Relaxed structures from a DFT study of these cases:
- Si on Ir's site in IrSi (Pnma)
- Ir on Si's site in IrSi (Pnma)
- Ir vacancy in IrSi (Pnma)
- Si vacancy in IrSi (Pnma)
- interstitial Ir in IrSi (Pnma)

They can include metastable forms and reference structures, such as a clean host or a free molecule. Learned potentials proposed many of the starting structures, and made any amorphous part.

A periodic cell (Ir95Si97), relaxed in r2SCAN:
192
Lattice="-11.0751 9.7972 0 11.0751 9.7972 0 0 -9.7972 -12.5166" pbc="T T T"
Si 7.302 -0.802 -12.18
Si -3.773 5.701 -12.18
Si 1.782 -7.38 -12.09
Si -3.76 -4.077 -12.082
Si 1.79 -4.08 -12.14
Si -9.352 -0.836 -12.097
Si -3.76 -0.822 -12.082
Si 1.79 -0.818 -12.14
Si -3.784 2.433 -12.081
Si 1.782 2.482 -12.09
Si 7.291 2.466 -12.081
Si 1.723 5.735 -12.097
Ir 5.552 -2.449 -11.33
Ir 5.532 0.765 -11.286
Ir -5.543 4.134 -11.286
Ir 0.003 7.348 -11.265
Ir 0.006 -5.667 -11.222
Ir -5.519 -2.449 -11.16
Ir 0.019 -2.449 -11.216
Ir -5.539 0.76 -11.162
Ir 0.006 0.769 -11.222
Ir -0.003 4.067 -11.228
Ir 5.536 4.139 -11.162
Ir -0.003 10.628 -11.228
Ir -2.752 7.348 -10.777
Ir 2.767 -5.701 -10.697
Ir 2.78 -2.449 -10.691
Ir -8.306 0.759 -10.653
Ir 2.767 0.803 -10.697
Ir 8.309 0.772 -10.699
Ir -2.766 4.126 -10.699
Ir 2.769 4.139 -10.653
Ir -2.78 -5.714 -10.634
Ir -2.75 -2.449 -10.613
Ir -2.78 0.816 -10.634
Ir 2.78 7.348 -10.596
Si -1.026 -4.078 -9.768
Si -1.026 -0.821 -9.768
Si 4.508 -0.841 -9.829
Si -1.012 2.432 -9.805
Si 4.551 2.418 -9.82
Si -6.524 2.481 -9.82
Si 10.064 2.467 -9.805
Si -6.567 5.739 -9.829
Si -0.971 5.721 -9.798
Si -0.971 8.975 -9.798
Si -6.534 -0.826 -9.713
Si 4.541 5.724 -9.713
Si 6.541 0.727 -9.05
Si -4.535 4.171 -9.05
Si -4.501 7.348 -9.099
Si 0.993 -5.684 -8.992
Si 0.99 -2.449 -8.985
Si 0.993 0.786 -8.992
Si 0.991 4.056 -8.994
Si 1.021 7.348 -8.976
Si 0.991 10.64 -8.994
Si -4.469 -2.449 -8.94
Si -4.574 0.852 -8.887
Si 6.501 4.046 -8.887
Ir 2.743 -0.829 -8.123
Ir -2.793 -0.713 -8.072
Ir 8.305 2.328 -8.118
Ir 2.775 2.38 -8.127
Ir -8.3 2.518 -8.127
Ir -2.77 2.57 -8.118
Ir 2.781 5.561 -8.071
Ir 8.282 5.612 -8.072
Ir -8.332 5.728 -8.123
Ir -2.751 5.78 -8.144
Ir -2.751 8.915 -8.144
Ir 2.781 9.135 -8.071
Ir 5.526 -0.917 -7.586
Ir 5.542 2.266 -7.553
Ir 0.005 2.432 -7.559
Ir -5.533 2.632 -7.553
Ir -5.549 5.816 -7.586
Ir 0.005 12.263 -7.559
Ir -0.043 -4.062 -7.526
Ir -0.043 -0.837 -7.526
Ir 0.038 5.723 -7.525
Ir 0.038 8.973 -7.525
Ir 5.532 5.85 -7.394
Ir 5.532 8.846 -7.394
Si 3.618 7.348 -6.798
Si -1.88 -2.449 -6.703
Si 3.766 0.75 -6.65
Si -1.771 0.918 -6.667
Si 3.837 3.975 -6.675
Si 9.304 3.98 -6.667
Si -7.309 4.149 -6.65
Si -1.716 4.145 -6.667
Si -1.661 7.348 -6.65
Si -1.716 10.55 -6.667
Si 3.837 10.721 -6.675
Si -7.35 7.348 -6.642
Si 1.696 -0.829 -5.866
Si 7.314 2.302 -5.891
Si 1.768 2.387 -5.896
Si -3.761 2.597 -5.891
Si -9.379 5.728 -5.866
Si -3.757 5.774 -5.916
Si -3.757 8.922 -5.916
Si 1.768 12.309 -5.896
Si -3.724 -0.632 -5.827
Si 7.351 5.53 -5.827
Si 1.846 5.643 -5.809
Si 1.846 9.052 -5.809
Si 5.597 7.348 -5.334
Ir -0.01 0.889 -4.986
Ir -5.53 0.977 -5.001
Ir 5.545 3.922 -5.001
Ir 0.038 4.089 -4.964
Ir -5.525 4.22 -4.978
Ir -5.539 7.348 -4.97
Ir 0.182 7.348 -4.975
Ir -5.525 10.476 -4.978
Ir 0.038 10.607 -4.964
Ir -0.01 13.806 -4.986
Ir -0.19 -2.449 -4.949
Ir 7.962 7.348 -4.46
Ir 2.763 0.75 -4.405
Ir -2.77 1.009 -4.412
Ir 2.788 3.927 -4.397
Ir -8.312 4.149 -4.405
Ir -2.736 4.207 -4.42
Ir -8.397 7.348 -4.413
Ir -2.686 7.348 -4.418
Ir 3.117 7.348 -4.424
Ir -2.736 10.489 -4.42
Ir 2.788 10.769 -4.397
Ir -2.77 13.687 -4.412
Si -1.043 -0.749 -3.568
Si 4.501 5.518 -3.558
Si 4.501 9.178 -3.558
Si -1.043 15.445 -3.568
Si 4.538 2.315 -3.508
Si -0.986 2.511 -3.496
Si -0.932 5.737 -3.514
Si -6.576 5.766 -3.476
Si -6.576 8.93 -3.476
Si -0.932 8.959 -3.514
Si -0.986 12.185 -3.496
Si 4.538 12.38 -3.508
Si 0.98 0.828 -2.74
Si 6.546 3.948 -2.735
Si 1.049 4.072 -2.699
Si -4.506 4.165 -2.732
Si -10.186 7.348 -2.718
Si -4.503 7.348 -2.733
Si 1.106 7.348 -2.746
Si -4.506 10.531 -2.732
Si 1.049 10.624 -2.699
Si 6.546 10.747 -2.735
Si 0.98 13.868 -2.74
Si 6.69 7.348 -2.449
Ir 2.787 5.728 -1.879
Ir 2.787 8.968 -1.879
Ir 8.294 9.122 -1.912
Ir -2.782 15.37 -1.912
Ir 2.774 2.312 -1.826
Ir -2.76 2.536 -1.826
Ir -2.751 5.755 -1.829
Ir -8.34 8.902 -1.814
Ir -2.751 8.94 -1.829
Ir -2.76 12.16 -1.826
Ir 2.774 12.384 -1.826
Ir 2.735 15.591 -1.814
Ir 5.536 5.609 -1.381
Ir 5.536 9.086 -1.381
Ir -0.03 -0.756 -1.292
Ir 0.01 2.47 -1.259
Ir 0.022 5.746 -1.282
Ir 0.022 8.95 -1.282
Ir -5.538 12.12 -1.265
Ir 0.01 12.226 -1.259
Ir 5.537 12.373 -1.265
Ir -0.03 15.452 -1.292
Ir -5.539 5.758 -1.242
Ir -5.539 8.938 -1.242
Si -1.778 17.145 -0.532
Si 3.738 4.021 -0.441
Si -1.756 4.12 -0.356
Si -1.741 7.348 -0.354
Si 3.794 7.348 -0.446
Si -1.756 10.576 -0.356
Si 3.738 10.675 -0.441
Si 9.313 10.673 -0.393
Si -1.762 13.82 -0.393
Si -7.291 7.348 -0.324
Si -7.303 10.536 -0.345
Si 3.772 13.957 -0.345

A periodic cell (Ir97Si95), relaxed in r2SCAN:
192
Lattice="-11.0751 9.7972 0 11.0751 9.7972 0 0 -9.7972 -12.5166" pbc="T T T"
Si -3.786 2.396 -12.161
Si 7.289 2.502 -12.161
Si 1.745 -7.383 -12.145
Si -3.764 -4.097 -12.119
Si 1.79 -4.123 -12.087
Si -9.336 -0.814 -12.123
Si -3.764 -0.802 -12.119
Si 1.79 -0.776 -12.087
Si 7.302 -0.714 -12.058
Si 1.745 2.485 -12.145
Si -3.773 5.612 -12.058
Si 1.739 5.713 -12.123
Ir 5.545 -2.449 -11.359
Ir -5.541 -2.449 -11.272
Ir 0.016 -2.449 -11.261
Ir -0.044 7.348 -11.285
Ir 0.016 -5.748 -11.21
Ir -5.527 0.83 -11.222
Ir 0.016 0.849 -11.21
Ir 5.543 0.969 -11.196
Ir -5.532 3.929 -11.196
Ir 0.014 4.035 -11.22
Ir 5.549 4.069 -11.222
Ir 0.014 10.661 -11.22
Ir -2.806 7.348 -10.76
Ir 2.773 -5.821 -10.651
Ir -2.752 -5.734 -10.654
Ir -2.764 -2.449 -10.708
Ir 2.792 -2.449 -10.716
Ir -8.3 0.811 -10.657
Ir -2.752 0.836 -10.654
Ir 2.773 0.922 -10.651
Ir 2.775 4.087 -10.657
Ir 2.752 7.348 -10.702
Ir 8.321 0.946 -10.644
Ir -2.754 3.953 -10.644
Si 4.539 -0.787 -9.874
Si -6.536 5.685 -9.874
Si -0.988 -4.077 -9.811
Si -6.548 -0.826 -9.8
Si -0.988 -0.822 -9.811
Si -1.029 5.708 -9.837
Si 4.528 5.725 -9.8
Si -1.029 8.988 -9.837
Si -6.551 2.392 -9.706
Si -0.986 2.433 -9.726
Si 4.525 2.506 -9.706
Si 10.089 2.466 -9.726
Si -4.555 7.348 -9.086
Si 0.967 7.348 -9.061
Si -4.53 -2.449 -9.045
Si 1.022 -2.449 -9.044
Si -4.521 0.803 -8.959
Si 6.533 0.849 -8.961
Si -4.542 4.05 -8.961
Si 0.999 4.095 -8.966
Si 6.554 4.096 -8.959
Si 0.999 10.601 -8.966
Si 1.017 -5.722 -8.947
Si 1.017 0.823 -8.947
Ir -2.788 5.776 -8.154
Ir -2.788 8.919 -8.154
Ir -2.77 -0.874 -8.124
Ir 2.767 -0.847 -8.149
Ir -8.307 2.396 -8.058
Ir 8.31 2.448 -8.068
Ir -2.765 2.45 -8.068
Ir 2.768 2.502 -8.058
Ir -8.308 5.745 -8.149
Ir 2.753 5.777 -8.113
Ir 8.305 5.772 -8.124
Ir 2.753 8.919 -8.113
Ir -0.003 -4.034 -7.559
Ir -5.542 -0.868 -7.559
Ir -0.003 -0.865 -7.559
Ir 5.526 -0.856 -7.612
Ir -5.549 5.754 -7.612
Ir -0.018 5.756 -7.568
Ir 5.533 5.766 -7.559
Ir -0.018 8.94 -7.568
Ir -5.539 2.418 -7.485
Ir 0.005 2.466 -7.501
Ir 5.536 2.481 -7.485
Ir 0.005 12.23 -7.501
Si -1.761 0.796 -6.68
Si 3.761 0.805 -6.693
Si -7.314 4.093 -6.693
Si -1.775 4.123 -6.684
Si 9.314 4.102 -6.68
Si -7.296 7.348 -6.67
Si -1.751 7.348 -6.652
Si -1.775 10.572 -6.684
Si -1.745 -2.449 -6.64
Si 3.768 4.135 -6.65
Si 3.789 7.348 -6.63
Si 3.768 10.561 -6.65
Si -3.756 -0.821 -5.9
Si 1.765 -0.842 -5.903
Si -9.31 5.741 -5.903
Si 7.319 5.72 -5.9
Si -3.795 5.757 -5.918
Si 1.751 5.753 -5.883
Si -3.795 8.938 -5.918
Si 1.751 8.943 -5.883
Si 7.313 2.427 -5.812
Si -3.763 2.472 -5.812
Si 1.778 2.469 -5.795
Si 1.778 12.227 -5.795
Ir 0.003 0.735 -4.993
Ir -5.54 4.183 -5.018
Ir 0.003 4.171 -4.991
Ir 5.539 4.213 -4.968
Ir -5.536 7.348 -4.979
Ir 0.016 7.348 -4.959
Ir 5.586 7.348 -5.014
Ir -5.54 10.513 -5.018
Ir 0.003 10.525 -4.991
Ir 5.539 10.483 -4.968
Ir 0.003 13.961 -4.993
Ir -0.01 -2.449 -4.945
Ir 2.766 0.741 -4.438
Ir -2.764 0.767 -4.443
Ir 8.311 4.132 -4.443
Ir -8.309 4.158 -4.438
Ir -2.765 4.195 -4.446
Ir 2.777 4.181 -4.415
Ir -8.309 7.348 -4.412
Ir -2.759 7.348 -4.401
Ir 2.803 7.348 -4.376
Ir 8.29 7.348 -4.386
Ir -2.765 10.501 -4.446
Ir 2.777 10.515 -4.415
Si 4.511 2.441 -3.637
Si -1.002 2.459 -3.615
Si -1.002 12.236 -3.615
Si 4.511 12.255 -3.637
Si -1.031 -0.825 -3.497
Si -6.552 5.735 -3.513
Si -0.992 5.74 -3.492
Si -6.552 8.961 -3.513
Si -0.992 8.956 -3.492
Si -1.031 15.521 -3.497
Si 4.565 5.786 -3.44
Si 4.565 8.91 -3.44
Si 0.986 0.81 -2.764
Si 6.554 4 -2.801
Si -4.537 4.089 -2.796
Si 1.001 4.076 -2.757
Si -4.537 10.607 -2.796
Si 1.001 10.619 -2.757
Si 6.554 10.696 -2.801
Si 0.986 13.885 -2.764
Si -10.078 7.348 -2.687
Si -4.532 7.348 -2.685
Si 1.044 7.348 -2.666
Ir 6.439 7.348 -2.524
Ir 2.75 2.404 -1.89
Ir -2.773 2.48 -1.897
Ir -2.773 12.216 -1.897
Ir 2.75 12.292 -1.89
Ir -2.769 5.649 -1.841
Ir 2.781 5.631 -1.815
Ir -8.324 9.013 -1.847
Ir -2.769 9.046 -1.841
Ir 2.781 9.065 -1.815
Ir 8.27 9.209 -1.803
Ir -2.805 15.284 -1.803
Ir 2.751 15.48 -1.847
Ir -0.032 -0.78 -1.283
Ir -0.006 2.451 -1.314
Ir -5.544 5.643 -1.285
Ir 0.01 5.677 -1.265
Ir 0.01 9.019 -1.265
Ir -5.544 9.053 -1.285
Ir -5.558 12.211 -1.325
Ir -0.006 12.245 -1.314
Ir 5.517 12.282 -1.325
Ir -0.032 15.476 -1.283
Ir 5.504 5.378 -1.18
Ir 5.504 9.318 -1.18
Si 3.773 7.348 -0.467
Si -1.867 17.145 -0.523
Si 3.734 3.98 -0.357
Si -1.734 4.076 -0.381
Si -7.315 7.348 -0.436
Si -1.766 7.348 -0.443
Si -7.308 10.608 -0.383
Si -1.734 10.62 -0.381
Si 3.734 10.716 -0.357
Si 3.767 13.885 -0.383
Si 9.339 10.706 -0.35
Si -1.736 13.787 -0.35
